Relaxed structures from a DFT study of Ta(CH3)4Cl adsorbed on Al-terminated Al3Ta(110)

They can include metastable forms and reference structures, such as a clean host or a free molecule. Learned potentials proposed many of the starting structures, and made any amorphous part.

A slab (Al66C4ClH12Ta19), relaxed in rev-vdW-DF2 with the first 48 atoms held:
102
Lattice="10.8783 0 0 -2.7196 12.8247 0 0 0 25" pbc="T T F"
Al 1.36 2.138 6
Al 4.079 2.138 6
Al 6.799 2.138 6
Al 9.518 2.138 6
Al -1.36 6.412 6
Al 1.36 6.412 6
Al 4.079 6.412 6
Al 6.799 6.412 6
Al -1.36 10.687 6
Al 1.36 10.687 6
Al 4.079 10.687 6
Al 6.799 10.687 6
Al 0 0 7.36
Ta 2.72 0 7.36
Al 5.439 0 7.36
Ta 8.159 0 7.36
Ta 0 4.275 7.36
Al 2.72 4.275 7.36
Ta 5.439 4.275 7.36
Al 8.159 4.275 7.36
Al 0 8.55 7.36
Ta 2.72 8.55 7.36
Al 5.439 8.55 7.36
Ta 8.159 8.55 7.36
Al 1.36 2.138 8.72
Al 4.079 2.138 8.72
Al 6.799 2.138 8.72
Al 9.518 2.138 8.72
Al -1.36 6.412 8.72
Al 1.36 6.412 8.72
Al 4.079 6.412 8.72
Al 6.799 6.412 8.72
Al -1.36 10.687 8.72
Al 1.36 10.687 8.72
Al 4.079 10.687 8.72
Al 6.799 10.687 8.72
Ta 0 0 10.079
Al 2.72 0 10.079
Ta 5.439 0 10.079
Al 8.159 0 10.079
Al 0 4.275 10.079
Ta 2.72 4.275 10.079
Al 5.439 4.275 10.079
Ta 8.159 4.275 10.079
Ta 0 8.55 10.079
Al 2.72 8.55 10.079
Ta 5.439 8.55 10.079
Al 8.159 8.55 10.079
Al 1.364 2.141 11.442
Al 4.077 2.127 11.39
Al 6.797 2.129 11.387
Al 9.516 2.138 11.405
Al -1.359 6.411 11.429
Al 1.364 6.411 11.419
Al 4.081 6.42 11.385
Al 6.802 6.421 11.391
Al -1.36 10.686 11.424
Al 1.361 10.682 11.415
Al 4.082 10.69 11.411
Al 6.801 10.69 11.419
Ta 2.722 0.008 12.784
Ta 8.156 0.021 12.78
Ta 5.431 4.273 12.76
Ta 2.731 8.537 12.767
Ta 8.166 8.526 12.802
Ta 0.034 4.284 12.903
Al 8.137 4.267 12.923
Al -0.002 0.031 13.033
Al 2.754 4.266 12.999
Al -0.004 8.522 13.008
Al 5.449 8.58 12.986
Al 2.721 12.792 12.988
Al 4.109 2.109 13.999
Al 6.758 2.125 14.001
Al 4.126 6.436 13.992
Al 6.772 6.418 14.001
Al 4.083 10.686 14.05
Al 9.442 2.149 14.092
Al 1.423 6.503 14.134
Al -1.358 10.689 14.068
Al 1.361 10.678 14.054
Al 6.806 10.693 14.062
Al 1.381 2.095 14.202
Al 9.47 6.335 14.16
Ta 0.311 4.388 15.626
H 3.085 3.585 16.103
C 1.028 6.704 16.231
H 0.356 7.575 16.195
H 0.499 1.141 16.338
C 1.134 2.042 16.307
H 3.041 5.332 16.258
H 8.341 5.335 16.284
C 9.353 5.761 16.326
H 2.062 7.073 16.326
Cl 9.244 2.836 16.363
C 2.442 4.422 16.411
H 2.182 1.759 16.494
H 9.279 6.854 16.471
H 0.836 2.622 17.2
H 0.842 6.197 17.194
H -1.107 5.414 17.298
H 2.302 4.327 17.508

A slab (Al66C4ClH12Ta19), relaxed in rev-vdW-DF2 with the first 48 atoms held:
102
Lattice="10.8783 0 0 -2.7196 12.8247 0 0 0 25" pbc="T T F"
Al 1.36 2.138 6
Al 4.079 2.138 6
Al 6.799 2.138 6
Al 9.518 2.138 6
Al -1.36 6.412 6
Al 1.36 6.412 6
Al 4.079 6.412 6
Al 6.799 6.412 6
Al -1.36 10.687 6
Al 1.36 10.687 6
Al 4.079 10.687 6
Al 6.799 10.687 6
Al 0 0 7.36
Ta 2.72 0 7.36
Al 5.439 0 7.36
Ta 8.159 0 7.36
Ta 0 4.275 7.36
Al 2.72 4.275 7.36
Ta 5.439 4.275 7.36
Al 8.159 4.275 7.36
Al 0 8.55 7.36
Ta 2.72 8.55 7.36
Al 5.439 8.55 7.36
Ta 8.159 8.55 7.36
Al 1.36 2.138 8.72
Al 4.079 2.138 8.72
Al 6.799 2.138 8.72
Al 9.518 2.138 8.72
Al -1.36 6.412 8.72
Al 1.36 6.412 8.72
Al 4.079 6.412 8.72
Al 6.799 6.412 8.72
Al -1.36 10.687 8.72
Al 1.36 10.687 8.72
Al 4.079 10.687 8.72
Al 6.799 10.687 8.72
Ta 0 0 10.079
Al 2.72 0 10.079
Ta 5.439 0 10.079
Al 8.159 0 10.079
Al 0 4.275 10.079
Ta 2.72 4.275 10.079
Al 5.439 4.275 10.079
Ta 8.159 4.275 10.079
Ta 0 8.55 10.079
Al 2.72 8.55 10.079
Ta 5.439 8.55 10.079
Al 8.159 8.55 10.079
Al 1.358 2.143 11.417
Al 4.08 2.138 11.423
Al 6.799 2.134 11.42
Al 9.516 2.134 11.416
Al 1.354 6.414 11.43
Al 4.08 6.411 11.415
Al 6.799 6.403 11.391
Al 9.519 6.404 11.393
Al -1.358 10.696 11.394
Al 1.354 10.686 11.43
Al 4.08 10.688 11.414
Al 6.8 10.697 11.39
Ta -0.007 4.293 12.775
Ta 5.435 4.296 12.802
Ta 8.17 8.55 12.757
Ta -0.006 12.813 12.781
Ta 5.434 12.797 12.795
Ta 2.695 8.55 12.89
Al 5.473 8.549 12.906
Al -0.005 0.024 12.994
Al 2.723 4.309 13.018
Al 8.154 4.25 12.994
Al -0.028 8.55 12.987
Al 2.722 12.793 13.018
Al 6.833 6.407 14.001
Al 9.488 6.404 14.016
Al -1.391 10.695 14.017
Al 6.831 10.691 14.002
Al 1.359 2.147 14.055
Al 4.073 2.133 14.066
Al 6.79 2.132 14.064
Al 9.515 2.139 14.054
Al 4.132 6.489 14.119
Al 4.133 10.614 14.113
Al 1.317 6.342 14.17
Al 1.321 10.757 14.172
Ta 2.486 8.547 15.599
H 2.334 5.268 16.233
H 2.342 11.834 16.231
C 1.701 6.171 16.251
C 4.26 7.169 16.326
H 5.29 7.542 16.26
H 5.286 9.534 16.26
C 4.257 9.911 16.332
C 1.705 10.933 16.25
H 0.649 5.876 16.395
H 4.305 6.063 16.367
Cl 0.137 8.553 16.405
H 4.306 11.017 16.36
H 0.655 11.233 16.399
H 1.94 6.712 17.181
H 1.947 10.39 17.177
H 3.906 7.418 17.349
H 3.912 9.677 17.363

A slab (Al66C4ClH12Ta19), relaxed in rev-vdW-DF2 with the first 48 atoms held:
102
Lattice="10.8783 0 0 -2.7196 12.8247 0 0 0 25" pbc="T T F"
Al 1.36 2.138 6
Al 4.079 2.138 6
Al 6.799 2.138 6
Al 9.518 2.138 6
Al -1.36 6.412 6
Al 1.36 6.412 6
Al 4.079 6.412 6
Al 6.799 6.412 6
Al -1.36 10.687 6
Al 1.36 10.687 6
Al 4.079 10.687 6
Al 6.799 10.687 6
Al 0 0 7.36
Ta 2.72 0 7.36
Al 5.439 0 7.36
Ta 8.159 0 7.36
Ta 0 4.275 7.36
Al 2.72 4.275 7.36
Ta 5.439 4.275 7.36
Al 8.159 4.275 7.36
Al 0 8.55 7.36
Ta 2.72 8.55 7.36
Al 5.439 8.55 7.36
Ta 8.159 8.55 7.36
Al 1.36 2.138 8.72
Al 4.079 2.138 8.72
Al 6.799 2.138 8.72
Al 9.518 2.138 8.72
Al -1.36 6.412 8.72
Al 1.36 6.412 8.72
Al 4.079 6.412 8.72
Al 6.799 6.412 8.72
Al -1.36 10.687 8.72
Al 1.36 10.687 8.72
Al 4.079 10.687 8.72
Al 6.799 10.687 8.72
Ta 0 0 10.079
Al 2.72 0 10.079
Ta 5.439 0 10.079
Al 8.159 0 10.079
Al 0 4.275 10.079
Ta 2.72 4.275 10.079
Al 5.439 4.275 10.079
Ta 8.159 4.275 10.079
Ta 0 8.55 10.079
Al 2.72 8.55 10.079
Ta 5.439 8.55 10.079
Al 8.159 8.55 10.079
Al 1.361 2.132 11.412
Al 6.796 2.144 11.389
Al 9.519 2.14 11.383
Al -1.361 6.423 11.415
Al 1.363 6.408 11.419
Al 4.081 6.404 11.415
Al 6.8 6.416 11.417
Al -1.355 10.689 11.45
Al 1.358 10.697 11.421
Al 4.079 10.681 11.392
Al 6.802 10.678 11.403
Al 4.073 2.133 11.454
Ta 2.713 0.015 12.814
Ta -0.007 4.26 12.787
Ta 5.443 4.254 12.782
Ta 2.725 8.552 12.789
Ta 8.159 8.576 12.787
Ta 5.433 12.823 12.767
Al 10.858 0.009 12.932
Al 5.447 0.012 12.96
Al 2.718 4.215 13.041
Al 8.154 4.305 12.983
Al 5.443 8.533 12.993
Al -0.002 8.582 13.013
Al 9.473 2.149 14.002
Al 6.809 2.151 14.003
Al 4.112 10.675 14.018
Al 6.796 10.681 14.031
Al 1.296 2.103 14.111
Al -1.357 6.416 14.059
Al 1.359 6.402 14.056
Al 4.082 6.395 14.056
Al 6.802 6.415 14.054
Al 1.409 10.673 14.078
Al -1.334 10.75 14.219
Al 4.096 2.107 14.257
Ta 0.163 12.688 15.766
H -1.31 9.639 15.945
H 3.034 12.332 15.855
Cl 0.83 1.44 16.278
C 3.983 2.138 16.311
C -1.069 10.657 16.336
H 3.536 3.145 16.389
C 2.178 12.132 16.526
H 5.029 2.18 16.651
H 2.26 11.085 16.868
H -0.214 10.426 16.99
H -1.931 10.943 16.953
H 3.448 1.58 17.104
H 2.341 12.756 17.423
C -0.22 12.633 18.051
H -1.28 12.459 18.283
H 0.367 11.814 18.495
H 2.789 0.731 18.581

A slab (Al66C4ClH12Ta19), relaxed in rev-vdW-DF2 with the first 48 atoms held:
102
Lattice="10.8783 0 0 -2.7196 12.8247 0 0 0 25" pbc="T T F"
Al 1.36 2.138 6
Al 4.079 2.138 6
Al 6.799 2.138 6
Al 9.518 2.138 6
Al -1.36 6.412 6
Al 1.36 6.412 6
Al 4.079 6.412 6
Al 6.799 6.412 6
Al -1.36 10.687 6
Al 1.36 10.687 6
Al 4.079 10.687 6
Al 6.799 10.687 6
Al 0 0 7.36
Ta 2.72 0 7.36
Al 5.439 0 7.36
Ta 8.159 0 7.36
Ta 0 4.275 7.36
Al 2.72 4.275 7.36
Ta 5.439 4.275 7.36
Al 8.159 4.275 7.36
Al 0 8.55 7.36
Ta 2.72 8.55 7.36
Al 5.439 8.55 7.36
Ta 8.159 8.55 7.36
Al 1.36 2.138 8.72
Al 4.079 2.138 8.72
Al 6.799 2.138 8.72
Al 9.518 2.138 8.72
Al -1.36 6.412 8.72
Al 1.36 6.412 8.72
Al 4.079 6.412 8.72
Al 6.799 6.412 8.72
Al -1.36 10.687 8.72
Al 1.36 10.687 8.72
Al 4.079 10.687 8.72
Al 6.799 10.687 8.72
Ta 0 0 10.079
Al 2.72 0 10.079
Ta 5.439 0 10.079
Al 8.159 0 10.079
Al 0 4.275 10.079
Ta 2.72 4.275 10.079
Al 5.439 4.275 10.079
Ta 8.159 4.275 10.079
Ta 0 8.55 10.079
Al 2.72 8.55 10.079
Ta 5.439 8.55 10.079
Al 8.159 8.55 10.079
Al 1.357 2.137 11.449
Al 4.078 2.134 11.384
Al 6.799 2.136 11.377
Al 9.52 2.138 11.43
Al -1.359 6.411 11.425
Al 1.357 6.4 11.421
Al 4.079 6.412 11.414
Al 6.803 6.423 11.421
Al -1.361 10.685 11.428
Al 1.362 10.687 11.386
Al 4.081 10.691 11.384
Al 6.798 10.689 11.444
Ta 0.02 12.822 12.748
Ta 8.145 0.004 12.772
Ta -0.002 4.253 12.795
Ta 5.435 4.284 12.789
Ta 2.725 8.543 12.789
Ta 8.162 8.575 12.796
Al -2.71 12.809 12.886
Al 2.707 4.241 13.028
Al 8.162 4.265 13.011
Al 0.002 8.552 13.018
Al 5.45 8.58 13.016
Al 2.717 12.82 12.974
Al 4.099 2.101 13.988
Al 6.754 2.114 13.973
Al 4.078 6.413 14.049
Al 1.381 10.713 13.999
Al 4.048 10.716 13.99
Al 9.523 2.105 14.144
Al -1.36 6.412 14.066
Al 1.346 6.396 14.06
Al 6.814 6.43 14.059
Al -1.347 10.688 14.148
Al 1.328 2.062 14.217
Al 6.828 10.758 14.206
Ta 10.732 0.093 15.68
H 8.669 2.67 15.869
H 2.2 2.53 15.988
H 6.106 10.09 15.98
C 9.202 1.782 16.304
C 6.603 11.03 16.339
C 1.487 1.753 16.369
Cl -1.057 11.152 16.398
H 8.367 1.151 16.649
H 5.758 11.611 16.739
H 2.167 1.05 16.874
H 0.906 2.312 17.112
H 9.712 2.224 17.169
H 7.23 10.657 17.157
C 10.594 0.091 17.955
H 9.546 0.022 18.284
H 0.139 0.996 18.415
H -2.473 12.051 18.38

A slab (Al66C4ClH12Ta19), relaxed in rev-vdW-DF2 with the first 48 atoms held:
102
Lattice="10.8783 0 0 -2.7196 12.8247 0 0 0 25" pbc="T T F"
Al 1.36 2.138 6
Al 4.079 2.138 6
Al 6.799 2.138 6
Al 9.518 2.138 6
Al -1.36 6.412 6
Al 1.36 6.412 6
Al 4.079 6.412 6
Al 6.799 6.412 6
Al -1.36 10.687 6
Al 1.36 10.687 6
Al 4.079 10.687 6
Al 6.799 10.687 6
Al 0 0 7.36
Ta 2.72 0 7.36
Al 5.439 0 7.36
Ta 8.159 0 7.36
Ta 0 4.275 7.36
Al 2.72 4.275 7.36
Ta 5.439 4.275 7.36
Al 8.159 4.275 7.36
Al 0 8.55 7.36
Ta 2.72 8.55 7.36
Al 5.439 8.55 7.36
Ta 8.159 8.55 7.36
Al 1.36 2.138 8.72
Al 4.079 2.138 8.72
Al 6.799 2.138 8.72
Al 9.518 2.138 8.72
Al -1.36 6.412 8.72
Al 1.36 6.412 8.72
Al 4.079 6.412 8.72
Al 6.799 6.412 8.72
Al -1.36 10.687 8.72
Al 1.36 10.687 8.72
Al 4.079 10.687 8.72
Al 6.799 10.687 8.72
Ta 0 0 10.079
Al 2.72 0 10.079
Ta 5.439 0 10.079
Al 8.159 0 10.079
Al 0 4.275 10.079
Ta 2.72 4.275 10.079
Al 5.439 4.275 10.079
Ta 8.159 4.275 10.079
Ta 0 8.55 10.079
Al 2.72 8.55 10.079
Ta 5.439 8.55 10.079
Al 8.159 8.55 10.079
Al 4.077 2.133 11.415
Al 6.797 2.143 11.379
Al 9.521 2.148 11.392
Al -1.357 6.421 11.417
Al 1.358 6.414 11.421
Al 4.075 6.404 11.417
Al 6.799 6.412 11.414
Al -1.357 10.692 11.43
Al 1.353 10.689 11.445
Al 4.076 10.678 11.388
Al 6.801 10.681 11.368
Al 1.365 2.133 11.451
Ta 2.724 0 12.805
Ta 8.159 0.003 12.765
Ta 5.444 4.249 12.779
Ta -0.001 4.264 12.791
Ta 2.715 8.568 12.793
Ta 8.153 8.578 12.779
Al 5.454 0.003 12.941
Al 10.865 0 12.971
Al 8.162 4.305 12.985
Al 5.433 8.513 12.984
Al 2.717 4.222 13.065
Al -0.004 8.594 13.062
Al 6.842 2.151 13.994
Al 9.511 2.151 14.005
Al 4.095 10.675 13.997
Al 6.743 10.671 13.958
Al 4.137 2.126 14.109
Al -1.361 6.418 14.055
Al 1.362 6.411 14.058
Al 4.078 6.404 14.056
Al 6.797 6.412 14.054
Al 1.36 2.08 14.224
Al -1.406 10.708 14.167
Al 1.361 10.719 14.223
Ta -0.074 12.715 15.673
H 8.51 10.379 15.935
H 2.002 10.041 16.04
H 0.985 2.916 16.061
Cl 4.61 1.423 16.302
C -1.813 11.273 16.311
C 1.328 1.893 16.352
C 1.38 10.903 16.382
H 8.255 11.98 16.559
H 0.443 1.45 16.834
H 2.096 11.503 16.964
H 2.08 2.127 17.116
H 0.668 10.416 17.059
H -1.388 10.883 17.245
C -0.178 12.77 17.992
H 1.504 0.105 18.326
H 3.151 0.764 18.405
H 0.174 11.836 18.456
